Relaxed surfaces of Y3SbPtLaTe3Rh3 (P63mc)

Miller indices refer to the conventional cell with roughly a = 4.6 Å, c = 30.4 Å. A slab's termination, or an adsorbate's site, needn't be the most stable one. Unless it was free, the lattice is the bulk crystal's, which may come from another functional.

A (0001) slab (2 La, 2 Pt, 6 Rh, 2 Sb, 6 Te and 6 Y atoms), relaxed in r2SCAN+rVV10 with the first 16 atoms held:
24
Lattice="4.5776 0 0 -2.2888 3.9644 0 0 0 44.3676" pbc="T T F"
Rh 2.289 1.321 12.444
Y 0 2.643 13.389
Te 2.289 1.321 15.259
Rh 0 2.643 16.173
Y 0 0 17.191
Sb 0 2.643 18.964
Pt 2.289 1.321 19.368
La 0 0 21.104
Te 2.289 1.321 23.264
Rh 0 0 24.113
Y 0 2.643 25.092
Te 0 0 26.958
Rh 0 2.643 27.888
Y 2.289 1.321 28.833
Te 0 2.643 30.703
Rh 2.289 1.321 31.617
Te 0 2.643 7.906
Rh 0 0 8.738
Y 2.289 1.321 9.618
Te 0 0 11.493
Y 0 0 32.639
Sb 2.289 1.321 34.395
Pt 0 2.643 35.244
La 0 0 36.552

A (0001) slab (4 La, 4 Pt, 12 Rh, 4 Sb, 12 Te and 12 Y atoms), relaxed in r2SCAN+rVV10 with the first 36 atoms held:
48
Lattice="4.5776 0 0 0 7.9287 0 0 0 46.5272" pbc="T T F"
Rh 2.289 1.321 12.444
Rh 0 5.286 12.444
Y 0 2.643 13.389
Y 2.289 6.607 13.389
Te 2.289 1.321 15.259
Te 0 5.286 15.259
Rh 0 2.643 16.173
Rh 2.289 6.607 16.173
Y 0 0 17.191
Y 2.289 3.964 17.191
Sb 0 2.643 18.964
Sb 2.289 6.607 18.964
Pt 2.289 1.321 19.368
Pt 0 5.286 19.368
La 0 0 21.104
La 2.289 3.964 21.104
Te 2.289 1.321 23.264
Te 0 5.286 23.264
Rh 0 0 24.113
Rh 2.289 3.964 24.113
Y 0 2.643 25.092
Y 2.289 6.607 25.092
Te 0 0 26.958
Te 2.289 3.964 26.958
Rh 0 2.643 27.888
Rh 2.289 6.607 27.888
Y 2.289 1.321 28.833
Y 0 5.286 28.833
Te 0 2.643 30.703
Te 2.289 6.607 30.703
Rh 2.289 1.321 31.617
Rh 0 5.286 31.617
Y 0 0 32.634
Y 2.289 3.964 32.634
Sb 2.289 1.321 34.408
Sb 0 5.286 34.408
Te 2.289 6.694 7.747
Rh 0 7.809 8.883
Rh 2.289 4.162 8.955
Y 2.289 1.361 9.58
Y 0 5.284 9.614
Te 0 0.029 11.509
Te 2.289 3.937 11.542
Pt 0 2.632 34.731
Pt 2.289 6.615 35.184
La 0 0.094 36.558
La 2.289 3.886 36.605
Te 0 2.687 38.439

A (11-20) slab (10 La, 10 Pt, 30 Rh, 10 Sb, 30 Te and 30 Y atoms), relaxed in r2SCAN+rVV10:
120
Lattice="7.9287 0 0 0 30.8872 0 0 0 24.7953" pbc="T T F"
Sb 5.413 1.82 7.476
Sb 2.515 17.263 7.476
Te 2.844 6.268 7.705
Te 5.276 13.612 7.741
Te 5.085 21.712 7.705
Te 2.653 29.055 7.741
La 0.166 3.918 7.758
Te 0.017 9.926 7.755
La 7.763 19.361 7.758
Te 7.912 25.369 7.755
Y 0.078 0.014 7.941
Y 2.632 11.766 7.872
Y 7.85 15.458 7.941
Y 5.296 27.209 7.872
Y 5.425 8.008 7.969
Y 2.504 23.452 7.969
Pt 2.834 2.121 8.11
Rh 0.145 6.307 8.12
Rh 5.223 10.771 8.061
Rh 2.546 14.506 8.064
Pt 5.094 17.564 8.11
Rh 7.784 21.751 8.12
Rh 2.706 26.215 8.061
Rh 5.382 29.95 8.064
Y 4.005 0.145 10.046
Pt 6.507 2.181 9.997
La 3.944 4 9.952
Y 1.305 7.99 10.026
Y 3.924 15.588 10.046
Pt 1.421 17.624 9.997
La 3.985 19.444 9.952
Y 6.624 23.433 10.026
Rh 4.014 7.135 10.134
Te 3.915 9.858 10.119
Rh 1.372 10.834 10.132
Y 6.582 11.741 10.096
Rh 3.915 22.579 10.134
Te 4.013 25.301 10.119
Rh 6.557 26.278 10.132
Y 1.347 27.185 10.096
Sb 1.241 1.871 10.168
Te 6.545 6.103 10.234
Te 1.294 13.572 10.151
Rh 6.653 14.541 10.175
Sb 6.688 17.315 10.168
Te 1.384 21.546 10.234
Te 6.635 29.016 10.151
Rh 1.276 29.985 10.175
Y 7.891 0.091 12.398
Sb 5.272 1.905 12.398
Pt 2.641 2.304 12.398
La 7.915 4.028 12.398
Te 2.639 6.186 12.398
Rh 0.029 7.068 12.398
Y 5.303 8.069 12.398
Te 0.01 9.869 12.398
Rh 5.27 10.81 12.398
Y 2.658 11.757 12.398
Te 5.257 13.63 12.398
Rh 2.623 14.544 12.398
Y 0.038 15.535 12.398
Sb 2.657 17.349 12.398
Pt 5.288 17.748 12.398
La 0.014 19.471 12.398
Te 5.29 21.63 12.398
Rh 7.899 22.511 12.398
Y 2.625 23.512 12.398
Te 7.919 25.313 12.398
Rh 2.658 26.254 12.398
Y 5.271 27.2 12.398
Te 2.672 29.074 12.398
Rh 5.306 29.988 12.398
Sb 1.241 1.871 14.627
Te 6.545 6.103 14.561
Te 1.294 13.572 14.644
Rh 6.653 14.541 14.621
Sb 6.688 17.315 14.627
Te 1.384 21.546 14.561
Te 6.635 29.016 14.644
Rh 1.276 29.985 14.621
Y 4.005 0.145 14.75
Rh 4.014 7.135 14.662
Te 3.915 9.858 14.676
Rh 1.372 10.834 14.663
Y 6.582 11.741 14.699
Y 3.924 15.588 14.75
Rh 3.915 22.579 14.662
Te 4.013 25.301 14.676
Rh 6.557 26.278 14.663
Y 1.347 27.185 14.699
Pt 6.507 2.181 14.798
La 3.944 4 14.844
Y 1.305 7.99 14.769
Pt 1.421 17.624 14.798
La 3.985 19.444 14.844
Y 6.624 23.433 14.769
Pt 2.834 2.121 16.685
Rh 0.145 6.307 16.675
Rh 5.223 10.771 16.734
Rh 2.546 14.506 16.732
Pt 5.094 17.564 16.685
Rh 7.784 21.751 16.675
Rh 2.706 26.215 16.734
Rh 5.382 29.95 16.732
Y 5.425 8.008 16.826
Y 2.504 23.452 16.826
Y 0.078 0.014 16.854
Y 2.632 11.766 16.923
Y 7.85 15.458 16.854
Y 5.296 27.209 16.923
La 0.166 3.918 17.038
Te 0.017 9.926 17.04
La 7.763 19.361 17.038
Te 7.912 25.369 17.04
Te 2.844 6.268 17.09
Te 5.276 13.612 17.054
Te 5.085 21.712 17.09
Te 2.653 29.055 17.054
Sb 5.413 1.82 17.319
Sb 2.515 17.263 17.319

A (1 0 -1 10) slab (10 La, 10 Pt, 30 Rh, 10 Sb, 30 Te and 30 Y atoms), relaxed in r2SCAN+rVV10 with the first 45 atoms held:
120
Lattice="4.5776 0 0 0 50.2557 0 0 0 27.6656" pbc="T T F"
Y 2.289 15.9 11.631
Y 0 41.028 11.631
Pt 2.289 19.323 11.724
Te 0 37.756 11.732
Rh 2.289 32.898 11.947
Y 0 34.522 11.881
Te 2.289 6.156 12.026
Te 0 31.284 12.026
Rh 0 1.281 12.219
Sb 0 18.032 12.218
Rh 2.289 26.409 12.219
Y 0 28.053 12.179
La 0 21.432 12.281
La 2.289 46.56 12.281
Te 0 24.844 12.361
Rh 2.289 13.189 12.453
Pt 2.289 43.408 12.536
Y 0 8.351 12.693
Te 0 48.93 13.173
Te 2.289 10.543 13.356
Rh 0 5.685 13.572
Y 2.289 0.84 13.803
Sb 2.289 41.075 13.842
Y 0 12.773 14.067
Rh 0 36.233 14.077
Y 2.289 37.9 14.067
Pt 0 16.195 14.16
Te 2.289 34.628 14.168
Y 2.289 31.394 14.317
Rh 0 29.771 14.384
Te 0 3.029 14.462
Te 2.289 28.157 14.462
Y 2.289 24.925 14.615
Sb 2.289 14.905 14.654
La 2.289 18.305 14.718
Rh 0 23.282 14.655
La 0 43.433 14.718
Rh 2.289 48.41 14.655
Te 2.289 21.717 14.797
Rh 0 10.062 14.889
Pt 0 40.281 14.973
Y 2.289 5.224 15.13
Te 2.289 45.802 15.609
Te 0 7.416 15.792
Rh 2.289 2.558 16.008
Y 0 14.546 7.995
Te 0 5.015 8.329
Te 2.289 16.767 8.438
Y 2.289 7.044 8.921
Rh 0 12.079 8.972
Sb 2.289 47.476 9.044
Te 2.289 40.843 9.21
Y 0 19.069 9.346
Y 2.289 44.217 9.327
Te 0 9.293 9.507
Te 2.289 34.361 9.477
Y 2.289 37.629 9.48
Rh 0 42.532 9.487
Sb 2.289 21.135 9.615
Pt 0 22.504 9.679
Te 2.289 27.921 9.788
Y 2.289 31.177 9.796
Rh 0 36.068 9.752
Rh 2.289 4.571 9.89
La 2.289 24.566 9.881
Rh 0 16.266 10.044
Rh 0 29.606 10.043
Pt 0 46.413 10.039
La 0 49.645 9.967
Y 2.289 11.484 10.231
Te 2.289 1.773 10.671
Te 0 13.692 11.009
Rh 2.289 8.788 11.154
Y 0 3.96 11.338
Sb 0 44.217 11.452
Rh 2.289 39.268 11.646
Y 0 47.977 16.249
Sb 0 37.924 16.316
Y 2.289 9.628 16.543
Rh 2.289 33.072 16.513
Y 0 34.766 16.474
Pt 2.289 13.09 16.648
Te 0 31.528 16.584
Rh 2.289 26.574 16.819
Y 0 28.29 16.793
Te 0 25.075 16.899
Sb 0 11.794 17.03
Rh 2.289 20.074 17.043
Rh 0 45.226 16.978
Te 2.289 50.193 16.957
Y 0 21.838 17.087
La 0 15.204 17.192
Te 0 18.667 17.187
La 2.289 40.395 17.187
Rh 2.289 6.973 17.291
Y 0 2.125 17.587
Pt 2.289 37.31 17.755
Te 0 42.793 18.092
Te 2.289 4.38 18.246
Rh 0 49.673 18.192
Rh 0 30.037 18.742
Sb 2.289 34.752 18.681
Y 2.289 45.056 18.698
Y 2.289 31.599 18.911
Y 0 6.696 18.954
Pt 0 10.111 19.014
Rh 0 23.562 19.04
Rh 2.289 42.142 19.031
Y 2.289 25.13 19.148
Rh 0 16.977 19.17
Te 2.289 28.344 19.162
Te 0 47.024 19.304
Y 2.289 18.612 19.38
Rh 0 4.081 19.453
La 2.289 12.041 19.475
Te 2.289 21.857 19.459
Sb 2.289 8.722 19.643
Pt 0 34.209 19.592
La 0 37.075 19.57
Te 2.289 15.463 19.867

A (11-21) slab (10 La, 10 Pt, 30 Rh, 10 Sb, 30 Te and 30 Y atoms), relaxed in r2SCAN+rVV10 with the first 45 atoms held:
120
Lattice="7.9287 0 0 3.9644 30.9719 0 0 0 26.9245" pbc="T T F"
Te 9.25 21.359 11.403
Rh 3.964 22.207 11.466
Y 6.607 23.183 11.539
Te 3.964 25.043 11.676
Rh 6.607 25.971 11.745
Y 9.25 26.913 11.815
Te 6.607 28.778 11.953
Rh 9.25 29.69 12.021
Y 3.964 30.704 12.096
Sb 5.286 1.501 12.227
Pt 2.643 1.904 12.257
La 7.929 3.635 12.385
Te 2.643 5.789 12.545
Rh 7.929 6.636 12.608
Y 5.286 7.612 12.68
Te 7.929 9.473 12.818
Rh 5.286 10.4 12.886
Y 2.643 11.343 12.956
Te 5.286 13.208 13.094
Rh 2.643 14.119 13.162
Y 7.929 15.134 13.237
Sb 2.643 16.903 13.368
Pt 5.286 17.305 13.398
La 7.929 19.036 13.526
Te 5.286 21.19 13.686
Rh 7.929 22.038 13.749
Y 10.572 23.013 13.821
Te 7.929 24.874 13.959
Rh 10.572 25.801 14.028
Y 5.286 26.744 14.098
Te 10.572 28.609 14.236
Rh 5.286 29.52 14.303
Y 7.929 30.535 14.379
Sb 1.321 1.332 14.51
Pt 6.607 1.734 14.539
La 3.964 3.466 14.668
Te 6.607 5.62 14.827
Rh 3.964 6.467 14.89
Y 1.321 7.443 14.962
Te 3.964 9.304 15.1
Rh 1.321 10.231 15.169
Y 6.607 11.174 15.239
Te 9.25 13.039 15.377
Rh 6.607 13.95 15.445
Y 3.964 14.965 15.52
La 7.625 3.725 7.905
Te 2.864 6.045 7.908
Te 7.938 9.857 8.193
Rh 8.089 6.01 8.291
Y 5.415 7.915 8.273
Y 2.622 11.7 8.457
Te 5.262 13.546 8.452
Sb 2.442 17.272 8.486
Rh 5.205 10.667 8.56
Rh 2.514 14.44 8.834
Y 7.829 15.397 8.778
Te 5.187 21.625 9.004
Pt 5.028 17.516 9.123
La 7.766 19.458 9.05
Y 10.529 23.366 9.327
Te 7.903 25.23 9.285
Rh 7.884 22.183 9.371
Y 5.293 27.089 9.588
Te 10.579 28.94 9.575
Rh 10.607 26.1 9.69
Sb 1.314 1.639 9.822
Pt 6.375 2.016 9.812
Y 8.062 30.873 9.844
Rh 5.325 29.832 9.966
La 3.907 3.756 10.085
Y 1.278 7.743 10.29
Te 6.527 5.87 10.396
Rh 3.991 6.892 10.351
Te 3.904 9.608 10.553
Rh 1.366 10.596 10.629
Y 6.576 11.501 10.653
Te 9.211 13.339 10.853
Rh 6.642 14.303 10.941
Y 3.913 15.357 10.883
Pt 9.313 17.404 11.037
Sb 6.656 17.08 11.123
La 3.953 19.215 11.112
Sb 6.697 16.726 15.598
Pt 9.355 17.025 15.786
Te 9.318 20.935 15.847
La 3.989 18.822 15.975
Rh 3.92 21.963 16.013
Y 6.629 22.817 16.179
Te 4.011 24.686 16.22
Rh 6.558 25.659 16.281
Y 9.27 26.571 16.396
Te 6.645 28.407 16.473
Rh 9.193 29.379 16.521
Y 3.993 30.391 16.731
Sb 5.234 1.233 16.786
Pt 2.546 1.344 16.86
Rh 7.908 6.358 16.943
La 8.176 3.31 17.09
Te 2.72 5.536 17.197
Y 5.318 7.3 17.191
Rh 5.254 10.079 17.216
Te 7.958 9.164 17.503
Y 2.637 11.026 17.471
Rh 2.587 13.802 17.494
Y 7.855 14.723 17.711
Pt 5.104 16.801 17.661
Te 5.289 12.864 17.76
Rh 7.788 21.011 17.967
La 7.753 18.597 18.157
Y 10.437 22.69 18.239
Sb 2.523 16.487 18.264
Rh 10.635 25.442 18.343
Te 5.088 20.935 18.376
Te 7.912 24.577 18.587
Y 5.3 26.43 18.614
Rh 5.384 29.129 18.628
Pt 7.009 1.309 18.681
Y 8.047 30.199 18.828
Te 10.584 28.266 18.858
Sb 1.544 0.849 19.36

A (11-22) slab (10 La, 10 Pt, 30 Rh, 10 Sb, 30 Te and 30 Y atoms), relaxed in r2SCAN+rVV10 with the first 42 atoms held:
120
Lattice="7.9287 0 0 0 31.2246 0 0 0 26.7059" pbc="T T F"
Te 5.286 12.765 11.491
Te 6.607 28.378 11.491
Rh 2.643 13.669 11.625
Rh 1.321 29.282 11.625
Y 0 14.676 11.774
Y 3.964 30.288 11.774
Sb 1.321 0.818 12.035
Sb 2.643 16.43 12.035
Pt 6.607 1.217 12.094
Pt 5.286 16.829 12.094
La 3.964 2.935 12.348
La 0 18.547 12.348
Te 6.607 5.071 12.665
Te 5.286 20.683 12.665
Rh 3.964 5.911 12.789
Rh 0 21.524 12.789
Y 1.321 6.879 12.933
Y 2.643 22.492 12.933
Te 3.964 8.725 13.206
Te 0 24.337 13.206
Rh 1.321 9.645 13.343
Rh 2.643 25.257 13.343
Y 6.607 10.58 13.481
Y 5.286 26.192 13.481
Te 1.321 12.43 13.755
Te 2.643 28.042 13.755
Rh 6.607 13.334 13.889
Rh 5.286 28.946 13.889
Y 3.964 14.34 14.039
Y 0 29.953 14.039
Sb 5.286 0.482 14.299
Sb 6.607 16.095 14.299
Pt 2.643 0.882 14.358
Pt 1.321 16.494 14.358
La 0 2.599 14.612
La 3.964 18.211 14.612
Te 2.643 4.735 14.929
Te 1.321 20.348 14.929
Rh 0 5.576 15.053
Rh 3.964 21.188 15.053
Y 5.286 6.544 15.197
Y 6.607 22.156 15.197
La 3.671 3.358 7.891
La 0.293 18.971 7.891
Te 6.834 5.659 8.059
Te 5.059 21.271 8.059
Rh 4.131 5.609 8.439
Rh 7.762 21.222 8.439
Y 1.456 7.5 8.558
Te 3.981 9.44 8.621
Y 2.509 23.113 8.558
Te 7.912 25.052 8.621
Rh 1.256 10.219 9.047
Y 6.606 11.252 9.013
Rh 2.708 25.831 9.047
Y 5.287 26.865 9.013
Te 1.31 13.09 9.134
Te 2.654 28.703 9.134
Y 3.831 15.005 9.543
Y 0.133 30.617 9.543
Sb 5.282 1.132 9.646
Rh 6.566 13.965 9.585
Sb 6.611 16.744 9.646
Rh 5.327 29.577 9.585
Pt 2.424 1.504 9.673
Pt 1.541 17.116 9.673
La 7.875 3.223 10.065
La 4.018 18.836 10.065
Te 2.566 5.312 10.528
Te 1.398 20.924 10.528
Rh 0.028 6.323 10.559
Y 5.249 7.191 10.56
Rh 3.936 21.936 10.559
Y 6.644 22.803 10.56
Te 7.879 9.024 10.957
Te 4.014 24.636 10.957
Rh 5.341 10.009 11.1
Rh 6.552 25.622 11.1
Y 2.628 10.912 11.197
Y 1.336 26.524 11.197
Te 7.894 8.365 15.455
Te 3.999 23.977 15.455
Rh 5.333 9.354 15.597
Rh 6.561 24.966 15.597
Y 2.627 10.225 15.771
Y 1.338 25.837 15.771
Te 5.25 12.066 15.979
Te 6.643 27.678 15.979
Rh 2.701 13.029 16.096
Rh 1.264 28.641 16.096
Y 7.902 14.019 16.371
Y 3.991 29.631 16.371
Sb 1.268 0.214 16.562
Pt 6.51 0.322 16.642
Sb 2.696 15.826 16.562
Pt 5.383 15.934 16.642
La 4.206 2.263 17.015
La 7.687 17.875 17.015
Rh 3.947 5.308 17.089
Rh 0.018 20.92 17.089
Te 6.68 4.47 17.282
Te 5.213 20.083 17.282
Y 1.346 6.229 17.412
Y 2.618 21.841 17.412
Rh 1.268 8.978 17.63
Rh 2.696 24.591 17.63
Te 3.988 8.064 17.848
Te 7.905 23.676 17.848
Y 6.588 9.926 17.97
Y 5.305 25.538 17.97
Rh 6.518 12.631 18.178
Rh 5.375 28.243 18.178
Te 1.31 11.748 18.346
Te 2.654 27.36 18.346
Pt 3.044 0.143 18.457
Y 3.841 13.675 18.459
Pt 0.92 15.755 18.457
Y 0.124 29.287 18.459
Sb 6.383 15.255 19.096
Sb 5.51 30.867 19.096

A (1 0 -1 11) slab (10 La, 10 Pt, 30 Rh, 10 Sb, 30 Te and 30 Y atoms), relaxed in r2SCAN+rVV10 with the first 48 atoms held:
120
Lattice="4.5776 0 0 2.2888 53.4385 0 0 0 26.848" pbc="T T F"
Y 2.289 31.866 11.345
Rh 4.578 36.717 11.335
Te 2.289 41.58 11.341
La 4.578 24.169 11.91
Pt 4.578 21.009 12.021
Rh 2.289 29.144 12.075
Te 4.578 34.023 12.104
Y 4.578 43.774 12.154
Pt 4.578 47.189 12.403
Sb 2.289 45.878 12.837
Te 2.289 26.496 12.909
Y 2.289 36.185 12.871
Rh 4.578 41.029 12.851
La 2.289 49.271 13.056
Rh 2.289 0.807 13.22
Te 4.578 5.686 13.25
Rh 2.289 7.302 13.245
Rh 2.289 13.771 13.233
Sb 4.578 18.619 13.219
Y 4.578 2.451 13.255
Y 4.578 8.927 13.252
Te 4.578 12.164 13.251
Y 4.578 15.438 13.3
Te 2.289 52.676 13.291
Y 4.578 28.631 13.637
Rh 2.289 33.482 13.627
Te 4.578 38.344 13.633
La 2.289 20.934 14.201
Pt 2.289 17.774 14.312
Rh 4.578 25.909 14.366
Te 2.289 30.788 14.396
Y 2.289 40.539 14.445
Pt 2.289 43.954 14.694
Rh 2.289 37.794 15.142
Sb 4.578 42.643 15.129
Te 4.578 23.261 15.2
Y 4.578 32.95 15.162
La 4.578 46.036 15.347
Te 2.289 2.451 15.541
Rh 4.578 4.067 15.536
Y 2.289 5.692 15.544
Te 2.289 8.929 15.542
Rh 4.578 10.536 15.524
Sb 2.289 15.384 15.511
Rh 2.289 51.011 15.512
Y 4.578 52.655 15.546
Y 2.289 12.202 15.591
Te 4.578 49.441 15.582
Te 2.289 33.029 8.372
Y 2.289 42.551 8.387
Sb 2.289 52.516 8.367
La 4.578 2.439 8.498
Te 4.578 12.149 8.546
Te 4.578 5.751 8.559
Te 4.578 18.619 8.564
Rh 4.578 47.226 8.599
Y 4.578 8.964 8.732
Y 4.578 15.416 8.698
Sb 4.578 25.246 8.725
Pt 2.289 0.64 8.803
Y 4.578 21.976 8.849
Rh 2.289 7.4 8.918
Rh 2.289 13.855 8.893
Rh 2.289 20.291 8.925
Te 4.578 44.639 8.949
Y 4.578 35.035 9.038
Rh 2.289 40.008 9.284
Pt 2.289 24.135 9.677
La 2.289 27.36 9.732
Te 2.289 37.244 9.715
Rh 4.578 32.522 9.916
Y 2.289 46.963 9.896
Pt 2.289 50.383 10.1
Sb 4.578 49.087 10.412
Y 4.578 39.415 10.544
Rh 2.289 44.123 10.534
Te 4.578 29.712 10.559
Rh 4.578 3.944 10.895
Y 2.289 5.685 10.906
Y 2.289 12.194 10.911
Rh 4.578 16.935 10.947
La 4.578 52.323 10.906
Te 2.289 2.442 10.983
Te 2.289 8.98 10.989
Rh 4.578 10.495 10.987
Te 2.289 15.438 10.969
Y 2.289 18.671 10.983
Sb 2.289 21.867 10.976
Y 2.289 25.419 15.939
Rh 4.578 30.22 15.913
Te 2.289 35.173 15.877
La 4.578 17.797 16.525
Rh 2.289 22.649 16.547
Te 4.578 27.605 16.752
Y 4.578 37.418 16.847
Pt 4.578 14.688 16.927
Pt 4.578 40.845 17.005
Rh 4.578 34.637 17.386
Te 2.289 20.161 17.54
Y 2.289 29.764 17.477
Sb 2.289 39.449 17.503
La 2.289 42.791 17.531
Rh 4.578 47.673 17.471
Rh 2.289 0.861 17.603
Rh 2.289 7.345 17.609
Y 2.289 49.343 17.737
Y 4.578 2.429 17.778
Y 4.578 8.906 17.847
Sb 4.578 12.09 17.777
Te 4.578 5.647 17.944
Rh 2.289 27.087 17.958
Te 2.289 52.587 17.954
Te 2.289 46.144 18.067
Te 4.578 31.914 18.234
Y 4.578 22.392 18.251
Rh 4.578 19.465 18.439
Pt 2.289 11.54 18.676
La 2.289 14.392 18.738
Y 2.289 34.106 18.781
Te 2.289 24.354 18.938
